Relaxed crystal structures

Ba4FeO5 (Pmmm), relaxed in r2SCAN+U:
{"group": "Pmmm", "cell": {"a": 3.87, "b": 4.012, "c": 24.61}, "sites": [["Ba", "1f", 0.5, 0.5, 0], ["O", "1a", 0, 0, 0], ["Fe", "2q", 0, 0, 0.083], ["O", "2r", 0, 0.5, 0.0831], ["O", "2q", 0, 0, 0.1653], ["Ba", "2t", 0.5, 0.5, 0.1635], ["Ba", "2q", 0, 0, 0.2759], ["O", "2t", 0.5, 0.5, 0.2761], ["O", "2q", 0, 0, 0.3877], ["Ba", "2t", 0.5, 0.5, 0.3879], ["Ba", "1c", 0, 0, 0.5], ["O", "1h", 0.5, 0.5, 0.5]]}

Ba4FeO5 (Pmmm), relaxed in HSE06:
{"group": "Pmmm", "cell": {"a": 3.87, "b": 3.999, "c": 24.527}, "sites": [["Ba", "1f", 0.5, 0.5, 0], ["O", "1a", 0, 0, 0], ["Fe", "2q", 0, 0, 0.0829], ["O", "2r", 0, 0.5, 0.083], ["O", "2q", 0, 0, 0.1648], ["Ba", "2t", 0.5, 0.5, 0.1632], ["Ba", "2q", 0, 0, 0.2758], ["O", "2t", 0.5, 0.5, 0.2761], ["O", "2q", 0, 0, 0.3877], ["Ba", "2t", 0.5, 0.5, 0.3878], ["Ba", "1c", 0, 0, 0.5], ["O", "1h", 0.5, 0.5, 0.5]]}

Sr4FeO5 (Cmcm), relaxed in r2SCAN+U:
{"group": "Cmcm", "cell": {"a": 3.611, "b": 47.969, "c": 3.789}, "sites": [["Fe", "4c", 0, 0.023, 0.25], ["O", "4c", 0, 0.9791, 0.25], ["O", "4c", 0, 0.0651, 0.25], ["Sr", "4c", 0, 0.4377, 0.25], ["Sr", "4c", 0, 0.1168, 0.25], ["O", "4c", 0, 0.3837, 0.25], ["O", "4c", 0, 0.1701, 0.25], ["Sr", "4c", 0, 0.3301, 0.25], ["Sr", "4c", 0, 0.2233, 0.25], ["O", "4c", 0, 0.2767, 0.25]]}

Ca4FeO5 (Cm), relaxed in r2SCAN+U:
{"group": "Cm", "cell": {"a": 5.837, "b": 3.372, "c": 27.469, "beta": 94.56}, "sites": [["Ca", "2a", 0, 0, 0], ["Ca", "2a", 0.1141, 0, 0.3045], ["Ca", "2a", 0.2278, 0, 0.609], ["Ca", "2a", 0.3714, 0, 0.1015], ["Ca", "2a", 0.4854, 0, 0.4059], ["Ca", "2a", 0.6271, 0, 0.8985], ["Ca", "2a", 0.7427, 0, 0.203], ["Ca", "2a", 0.8567, 0, 0.5074], ["Fe", "2a", 0.2337, 0, 0.806], ["Fe", "2a", 0.9394, 0, 0.7186], ["O", "2a", 0.0562, 0, 0.1501], ["O", "2a", 0.1702, 0, 0.4546], ["O", "2a", 0.3139, 0, 0.9472], ["O", "2a", 0.4276, 0, 0.2516], ["O", "2a", 0.4821, 0, 0.7605], ["O", "2a", 0.5416, 0, 0.5561], ["O", "2a", 0.685, 0, 0.0487], ["O", "2a", 0.7989, 0, 0.3531], ["O", "2a", 0.9111, 0, 0.6528], ["O", "2a", 0.9484, 0, 0.8469]]}

Ca4MgO5 (Cm), no spin, relaxed in r2SCAN+U:
{"group": "Cm", "cell": {"a": 5.786, "b": 3.298, "c": 27.453, "beta": 92.58}, "sites": [["Ca", "2a", 0, 0, 0], ["Ca", "2a", 0.0679, 0, 0.3065], ["Ca", "2a", 0.1396, 0, 0.613], ["Ca", "2a", 0.3559, 0, 0.1022], ["Ca", "2a", 0.4239, 0, 0.4087], ["Ca", "2a", 0.6446, 0, 0.8978], ["Ca", "2a", 0.7119, 0, 0.2043], ["Ca", "2a", 0.7801, 0, 0.5108], ["Mg", "2a", 0.3079, 0, 0.8044], ["Mg", "2a", 1.0531, 0, 0.7146], ["O", "2a", 0.0339, 0, 0.1529], ["O", "2a", 0.1019, 0, 0.4594], ["O", "2a", 0.322, 0, 0.9487], ["O", "2a", 0.3899, 0, 0.2551], ["O", "2a", 0.5947, 0, 0.7607], ["O", "2a", 0.4576, 0, 0.5616], ["O", "2a", 0.678, 0, 0.0508], ["O", "2a", 0.7459, 0, 0.3573], ["O", "2a", 0.7964, 0, 0.6652], ["O", "2a", 0.9646, 0, 0.8467]]}

Ca4FeO5 (C2/m), relaxed in r2SCAN+U:
{"group": "C2/m", "cell": {"a": 5.752, "b": 3.356, "c": 26.937, "beta": 94.49}, "sites": [["O", "2a", 0, 0, 0], ["Fe", "4i", 0.3379, 0, 0.0428], ["O", "4i", 0.6763, 0, 0.0849], ["Ca", "4i", 1.0318, 0, 0.136], ["O", "4i", 0.3835, 0, 0.188], ["Ca", "4i", 0.7364, 0, 0.24], ["O", "4i", 0.0891, 0, 0.292], ["Ca", "4i", 0.4418, 0, 0.344], ["O", "4i", 0.7945, 0, 0.396], ["Ca", "4i", 0.1473, 0, 0.448], ["O", "2d", 0, 0.5, 0.5]]}

Ca4FeO5 (R-3m), relaxed in r2SCAN:
{"group": "R-3m", "cell": {"a": 3.333, "c": 80.151}, "sites": [["Ca", "3a", 0, 0, 0], ["O", "6c", 0, 0, 0.3505], ["Fe", "6c", 0, 0, 0.6977], ["O", "6c", 0, 0, 0.0448], ["Ca", "6c", 0, 0, 0.3954], ["O", "6c", 0, 0, 0.7461], ["Ca", "6c", 0, 0, 0.0969], ["O", "6c", 0, 0, 0.4477], ["Ca", "6c", 0, 0, 0.7985], ["O", "6c", 0, 0, 0.1492], ["Ca", "3b", 0, 0, 0.5]]}

Ca4FeO5 (C2/m), relaxed in r2SCAN+U:
{"group": "C2/m", "cell": {"a": 10.978, "b": 3.322, "c": 8.12, "beta": 118.69}, "sites": [["Fe", "2a", 0, 0, 0], ["Ca", "4i", 0.2011, 0, 0.8031], ["Ca", "4i", 0.4011, 0, 0.6075], ["O", "2c", 0, 0, 0.5], ["O", "4i", 0.201, 0, 0.2958], ["O", "4i", 0.4075, 0, 0.0897]]}

Ca4FeO5 (I4/mmm), relaxed in r2SCAN+U:
{"group": "I4/mmm", "cell": {"a": 3.362, "c": 23.208}, "sites": [["Ca", "4e", 0, 0, 0.198], ["Ca", "4e", 0, 0, 0.4059], ["Fe", "2a", 0, 0, 0], ["O", "2b", 0, 0, 0.5], ["O", "4e", 0, 0, 0.0922], ["O", "4e", 0, 0, 0.3011]]}
